Relaxed structures: NiAl(110) on TaN-ended Ta2N(−12−11) (ε-Fe2N structure)

The metal film is strained to fit the substrate, and the learned potential PET-MAD placed it. DFT then relaxed the substrate's upper half and the film's two nearest planes, with the rest of the film rigid.

The substrate's slab alone (24 N and 48 Ta atoms), relaxed in r2SCAN+rVV10:
72
Lattice="7.2167 0 0 -2.8489 14.1494 0 0 0 27.2987" pbc="T T F"
N 6.69 0.43 5.5
N 5.266 7.505 5.5
N -0.261 4.167 6.297
Ta -0.525 6.339 6.347
N 1.656 6.509 6.298
N -1.685 11.241 6.297
Ta -1.95 13.413 6.347
N 0.232 13.583 6.298
Ta 2.795 1.505 6.499
Ta 4.869 4.039 6.504
Ta 1.37 8.58 6.499
Ta 3.445 11.113 6.504
Ta -0.062 2.023 6.606
Ta 3.796 6.739 6.606
Ta -1.487 9.098 6.606
Ta 2.372 13.814 6.606
Ta 1.805 4.431 6.736
Ta 0.38 11.505 6.736
N 3.317 3.191 7.622
N 1.892 10.266 7.622
Ta 4.836 1.95 8.574
Ta -0.414 4.303 8.619
Ta 1.492 6.631 8.619
Ta 3.411 9.024 8.574
Ta -1.838 11.378 8.619
Ta 0.067 13.706 8.619
N -0.253 2.177 8.788
N 3.608 6.893 8.788
N -1.678 9.251 8.788
N 2.184 13.968 8.788
Ta 7.17 0.038 8.975
Ta 1.884 2.397 8.974
Ta 3.814 4.754 8.974
Ta 5.746 7.113 8.975
Ta 0.46 9.472 8.974
Ta 2.39 11.829 8.974
N 0.001 5.907 9.959
N -1.424 12.982 9.959
Ta -0.457 2.344 10.932
Ta 1.467 4.707 10.914
Ta 3.403 7.059 10.931
Ta -1.881 9.418 10.932
Ta 0.042 11.781 10.914
Ta 1.978 14.133 10.931
N 1.685 2.59 11.16
N 3.584 4.91 11.16
N 0.261 9.665 11.16
N 2.16 11.985 11.16
Ta 1.853 0.436 11.288
Ta 3.825 2.776 11.315
Ta 5.729 5.171 11.288
Ta 0.428 7.511 11.288
Ta 2.401 9.85 11.315
Ta 4.305 12.246 11.288
N 5.332 1.541 12.314
N 3.908 8.616 12.314
Ta 6.848 0.3 13.18
Ta 1.475 2.693 13.248
Ta 3.443 5.096 13.248
Ta 5.424 7.375 13.18
Ta 0.051 9.767 13.248
Ta 2.018 12.17 13.248
Ta 3.791 0.716 13.467
Ta 5.837 3.216 13.465
Ta 0.529 5.474 13.455
Ta 2.366 7.79 13.467
Ta 4.413 10.291 13.465
Ta -0.896 12.549 13.455
N 1.712 0.566 13.633
N 5.575 5.284 13.633
N 0.287 7.64 13.633
N 4.15 12.359 13.633

The strained film alone (32 Al and 32 Ni atoms), relaxed in r2SCAN+rVV10:
64
Lattice="7.2167 0 0 -2.8489 14.1494 0 0 0 27.2987" pbc="T T F"
Al 2.283 0.875 15.925
Al 4.633 2.643 15.925
Al -0.233 4.412 15.925
Al 2.117 6.181 15.925
Al 4.467 7.949 15.925
Al -0.399 9.718 15.925
Al 1.951 11.487 15.925
Al 4.301 13.255 15.925
Ni -0.15 1.759 16.051
Ni 2.2 3.527 16.051
Ni 4.55 5.296 16.051
Ni -0.316 7.065 16.051
Ni 2.034 8.833 16.051
Ni 4.384 10.602 16.051
Ni -0.483 12.371 16.051
Ni 1.867 14.139 16.051
Al 5.892 0.874 17.916
Ni 3.458 1.759 17.94
Al 1.025 2.643 17.916
Ni 5.808 3.527 17.94
Al 3.375 4.412 17.916
Ni 0.942 5.296 17.94
Al 5.725 6.18 17.916
Ni 3.292 7.065 17.94
Al 0.859 7.949 17.916
Ni -1.574 8.834 17.94
Al 3.209 9.718 17.916
Ni 0.776 10.602 17.94
Al -1.658 11.486 17.916
Ni 3.126 12.371 17.94
Al 0.693 13.255 17.916
Ni -1.741 14.14 17.94
Al 2.284 0.874 19.879
Ni -0.15 1.758 19.879
Al 4.634 2.643 19.879
Ni 2.2 3.527 19.879
Al -0.233 4.412 19.879
Ni 4.551 5.296 19.879
Al 2.117 6.18 19.879
Ni -0.316 7.064 19.879
Al 4.467 7.949 19.879
Ni 2.034 8.833 19.879
Al -0.399 9.718 19.879
Ni 4.384 10.602 19.879
Al 1.951 11.486 19.879
Ni -0.482 12.371 19.879
Al 4.301 13.255 19.879
Ni 1.868 14.139 19.879
Al 5.892 0.874 21.899
Ni 3.459 1.759 21.899
Al 1.025 2.643 21.899
Ni 5.809 3.527 21.899
Al 3.375 4.412 21.899
Ni 0.942 5.296 21.899
Al 5.726 6.18 21.899
Ni 3.292 7.065 21.899
Al 0.859 7.949 21.899
Ni -1.574 8.833 21.899
Al 3.209 9.718 21.899
Ni 0.776 10.602 21.899
Al -1.657 11.486 21.899
Ni 3.126 12.371 21.899
Al 0.693 13.255 21.899
Ni -1.74 14.139 21.899
